Relaxed structures: I-42d SiO2(110) on Fm-3m BaS(100)

4 cells of SiO2(110) on 5 of BaS(100), with [1-1-1] along [01-3]; the film is strained by +3.4% and −2.1% in the plane and +0.2% along its normal. The learned potential PET-MAD placed the film on the substrate, for up to three pairs of terminations. DFT then relaxed up to 6 Å on each side of the interface, with the rest of the substrate held and the rest of the film rigid, and the same atoms of each slab alone.

The interface (30 Ba, 88 O, 30 S and 44 Si atoms), relaxed in r2SCAN+rVV10:
192
Lattice="4.517 9.034 0 -9.034 4.517 0 0 0 50.4" pbc="T T F"
Ba -2.255 2.259 6.798
S -9.032 4.519 6.804
S -4.515 4.519 6.804
S 0.002 4.519 6.804
Ba -6.772 6.776 6.798
Ba -2.255 6.776 6.798
Ba 2.262 6.776 6.798
S -4.515 9.036 6.804
S 0.002 9.036 6.804
Ba -2.255 11.293 6.798
S -2.257 2.264 9.93
Ba -9.03 4.521 9.938
Ba -4.513 4.521 9.938
Ba 0.004 4.521 9.938
S -6.774 6.781 9.93
S -2.257 6.781 9.93
S 2.26 6.781 9.93
Ba -4.513 9.038 9.938
Ba 0.004 9.038 9.938
S -2.257 11.298 9.93
S 0 0 13.147
Ba -2.259 2.259 13.147
S -4.517 4.517 13.147
S 0 4.517 13.147
Ba -6.775 6.776 13.147
Ba -2.259 6.776 13.147
Ba 2.259 6.776 13.147
S -4.517 9.034 13.147
S 0 9.034 13.147
Ba -2.258 11.293 13.147
Ba 0 0 16.341
S -2.259 2.259 16.341
Ba -4.517 4.517 16.341
Ba 0 4.517 16.341
S -6.775 6.776 16.341
S -2.259 6.776 16.341
S 2.259 6.776 16.341
Ba -4.517 9.034 16.341
Ba 0 9.034 16.341
S -2.258 11.293 16.341
S 0.025 4.596 19.404
S 4.487 8.986 19.446
Ba -2.21 2.325 19.51
Ba 2.229 6.738 19.485
Ba -2.201 6.752 19.505
Ba -2.214 11.266 19.501
S -4.497 4.57 19.599
Ba -6.823 6.804 19.591
S -4.513 8.998 19.639
S 0.047 8.998 19.703
S -2.078 2.44 22.488
S -2.449 11.203 22.491
Ba -4.456 13.476 22.561
S -6.675 6.694 22.716
Ba -4.544 8.965 22.841
Ba -4.581 4.386 22.901
Ba 0.099 9.539 23.097
S 2.073 6.383 23.472
S -2.043 7.293 23.865
Ba 0.069 3.437 24.283
O -4.643 2.612 24.656
O -0.186 0.866 24.827
Si 2.225 6.42 25.558
Si -2.237 8.278 25.705
O -1.52 9.747 25.808
O 2.993 7.765 26.002
O -3.84 8.403 26.011
Si -0.935 11.301 25.962
O 0.691 6.218 26.146
Si 3.633 9.274 26.095
O -6.048 9.646 26.235
O -2.151 12.353 26.317
O -2.163 1.184 26.456
O -1.623 7.342 26.882
Si -4.855 8.999 27.131
O -4.423 2.341 27.248
O -8.809 4.686 27.288
Si -0.226 6.732 27.39
Si -7.282 4.207 27.529
Si -2.875 2.053 27.601
O -1.929 3.357 27.839
O -6.345 5.485 27.863
O -4.031 10.117 27.95
O 0.676 7.882 28.066
O -5.407 7.88 28.164
O -0.6 5.532 28.41
O -2.832 12.309 28.851
Si -1.544 4.373 29.049
Si -6.086 6.636 28.975
O 1.628 10.221 28.971
Si -3.824 11.095 29.215
Si 0.732 8.921 29.293
O -7.491 7.085 29.64
O -0.791 9.308 29.642
O -5.31 11.576 29.633
O -2.955 4.844 29.658
O -5.167 6.07 30.192
O -0.715 3.692 30.259
O -3.069 10.368 30.436
O 1.461 8.2 30.523
Si 0.714 3.25 30.865
Si -3.803 5.508 30.865
Si 2.973 7.767 30.865
Si -1.544 10.025 30.865
O 1.62 4.488 31.365
O -2.897 6.747 31.365
O 3.879 9.005 31.365
O -0.638 11.264 31.365
O 0.493 2.228 32.095
O -4.024 4.487 32.095
O 2.752 6.745 32.095
O -1.765 9.004 32.095
Si -0.415 0.991 32.596
Si -4.932 3.25 32.596
Si 1.843 5.508 32.596
Si -2.674 7.767 32.596
O -1.884 1.433 33.1
O -6.401 3.691 33.1
O 0.375 5.95 33.1
O -4.142 8.208 33.1
O -4.141 2.562 33.823
O -8.658 4.821 33.823
O -1.883 7.079 33.823
O -6.4 9.338 33.823
Si -2.674 2.12 34.328
Si -7.191 4.379 34.328
Si -0.415 6.637 34.328
Si -4.932 8.896 34.328
O -1.767 3.359 34.828
O -6.284 5.618 34.828
O 0.491 7.876 34.828
O -4.026 10.135 34.828
O -0.636 5.616 35.558
O -5.153 7.874 35.558
O 1.623 10.133 35.558
O -2.894 12.391 35.558
Si -1.544 4.379 36.059
Si -6.061 6.638 36.059
Si 0.714 8.896 36.059
Si -3.803 11.155 36.059
O -3.013 4.821 36.563
O -7.53 7.079 36.563
O -0.754 9.338 36.563
O -5.271 11.596 36.563
O -0.754 3.691 37.285
O -5.271 5.95 37.285
O 1.505 8.208 37.285
O -3.012 10.467 37.285
Si 0.714 3.25 37.79
Si -3.803 5.508 37.79
Si 2.973 7.767 37.79
Si -1.544 10.025 37.79
O 1.62 4.488 38.291
O -2.897 6.747 38.291
O 3.879 9.005 38.291
O -0.638 11.264 38.291
O 0.511 2.223 39.023
O -4.006 4.481 39.023
O 2.769 6.74 39.023
O -1.748 8.998 39.023
Si -0.395 0.984 39.523
Si -4.912 3.243 39.523
Si 1.863 5.501 39.523
Si -2.654 7.76 39.523
O -1.835 1.453 40.073
O -6.352 3.711 40.073
O 0.424 5.97 40.073
O -4.093 8.228 40.073
O -4.127 2.517 40.73
O -8.644 4.776 40.73
O -1.868 7.034 40.73
O -6.386 9.293 40.73
Si -2.668 2.101 41.285
Si -7.185 4.359 41.285
Si -0.41 6.618 41.285
Si -4.927 8.876 41.285
O -1.825 3.364 41.834
O -6.342 5.622 41.834
O 0.433 7.881 41.834
O -4.084 10.139 41.834
O -0.69 5.566 42.482
O -5.207 7.824 42.482
O 1.569 10.082 42.482
O -2.948 12.341 42.482
Si -1.987 4.662 42.77
Si -6.504 6.921 42.77
Si 0.271 9.18 42.77
Si -4.246 11.438 42.77
O 1.323 2.725 43.618
O -3.194 4.984 43.618
O 3.582 7.242 43.618
O -0.935 9.501 43.618

The strained slab of I-42d SiO2(110) alone (88 O and 44 Si atoms), relaxed in r2SCAN+rVV10:
132
Lattice="4.517 9.034 0 -9.034 4.517 0 0 0 33.6" pbc="T T F"
O 4.209 9.068 7.131
O -2.564 6.834 7.165
Si -3.074 6.899 8.588
Si 3.717 9.119 8.561
O 2.844 7.687 9.039
O -1.859 1.239 9.094
O -6.197 3.838 9.118
O -3.909 5.447 9.079
O 0.532 6.113 9.105
O -4.171 8.032 9.088
Si -4.641 4.104 9.226
Si 2.091 6.364 9.232
O -3.876 2.792 9.606
O -6.193 9.572 9.661
O -8.7 4.685 9.793
O -1.947 7.025 9.826
Si -2.542 2.064 10.245
Si -7.246 4.354 10.295
Si -0.495 6.637 10.298
Si -4.835 8.85 10.258
O -1.644 3.248 10.869
O -6.338 5.576 10.866
O 0.454 7.828 10.872
O -3.921 10.033 10.862
O -0.597 5.54 11.484
O -5.302 7.923 11.497
O 1.473 10.184 11.481
O -2.826 12.303 11.493
Si -6.083 6.635 12.05
Si 0.698 8.9 12.049
Si -1.507 4.333 12.052
Si -3.762 11.108 12.051
O -2.982 4.797 12.554
O -7.548 7.035 12.575
O -0.768 9.298 12.573
O -5.235 11.581 12.553
O -5.225 5.973 13.248
O -0.731 3.715 13.323
O 1.554 8.241 13.251
O -2.993 10.478 13.321
Si 0.735 3.236 13.791
Si -3.782 5.494 13.791
Si 2.993 7.753 13.791
Si -1.524 10.011 13.791
O 1.641 4.474 14.292
O -2.876 6.733 14.292
O 3.9 8.991 14.292
O -0.617 11.25 14.292
O 0.514 2.214 15.021
O -4.003 4.473 15.021
O 2.772 6.731 15.021
O -1.745 8.989 15.021
Si -0.394 0.977 15.522
Si -4.911 3.236 15.522
Si 1.864 5.494 15.522
Si -2.653 7.753 15.522
O -1.863 1.419 16.026
O -6.38 3.677 16.026
O 0.396 5.936 16.026
O -4.121 8.194 16.026
O -4.121 2.548 16.749
O -8.638 4.806 16.749
O -1.862 7.065 16.749
O -6.379 9.323 16.749
Si -2.653 2.106 17.254
Si -7.17 4.365 17.254
Si -0.394 6.623 17.254
Si -4.911 8.882 17.254
O -1.747 3.345 17.754
O -6.264 5.604 17.754
O 0.512 7.862 17.754
O -4.005 10.121 17.754
O -0.615 5.602 18.484
O -5.132 7.86 18.484
O 1.643 10.119 18.484
O -2.874 12.377 18.484
Si -1.524 4.365 18.985
Si -6.041 6.624 18.985
Si 0.735 8.882 18.985
Si -3.782 11.141 18.985
O -2.992 4.807 19.489
O -7.509 7.065 19.489
O -0.734 9.324 19.489
O -5.251 11.582 19.489
O -0.733 3.677 20.212
O -5.25 5.936 20.212
O 1.525 8.194 20.212
O -2.991 10.453 20.212
Si 0.735 3.236 20.716
Si -3.782 5.494 20.716
Si 2.993 7.753 20.716
Si -1.524 10.011 20.716
O 1.641 4.474 21.217
O -2.876 6.733 21.217
O 3.9 8.991 21.217
O -0.617 11.25 21.217
O 0.531 2.209 21.949
O -3.986 4.468 21.949
O 2.79 6.726 21.949
O -1.727 8.984 21.949
Si -0.374 0.97 22.449
Si -4.891 3.229 22.449
Si 1.884 5.487 22.449
Si -2.633 7.746 22.449
O -1.814 1.439 22.999
O -6.331 3.697 22.999
O 0.445 5.956 22.999
O -4.072 8.214 22.999
O -4.106 2.503 23.657
O -8.623 4.762 23.657
O -1.848 7.02 23.657
O -6.365 9.279 23.657
Si -2.648 2.087 24.212
Si -7.165 4.345 24.212
Si -0.389 6.604 24.212
Si -4.906 8.862 24.212
O -1.805 3.35 24.76
O -6.322 5.608 24.76
O 0.454 7.867 24.76
O -4.063 10.125 24.76
O -0.669 5.551 25.408
O -5.186 7.81 25.408
O 1.59 10.069 25.408
O -2.927 12.327 25.408
Si -1.966 4.649 25.696
Si -6.483 6.907 25.696
Si 0.292 9.165 25.696
Si -4.225 11.424 25.696
O 1.344 2.711 26.544
O -3.173 4.97 26.544
O 3.602 7.228 26.544
O -0.915 9.487 26.544
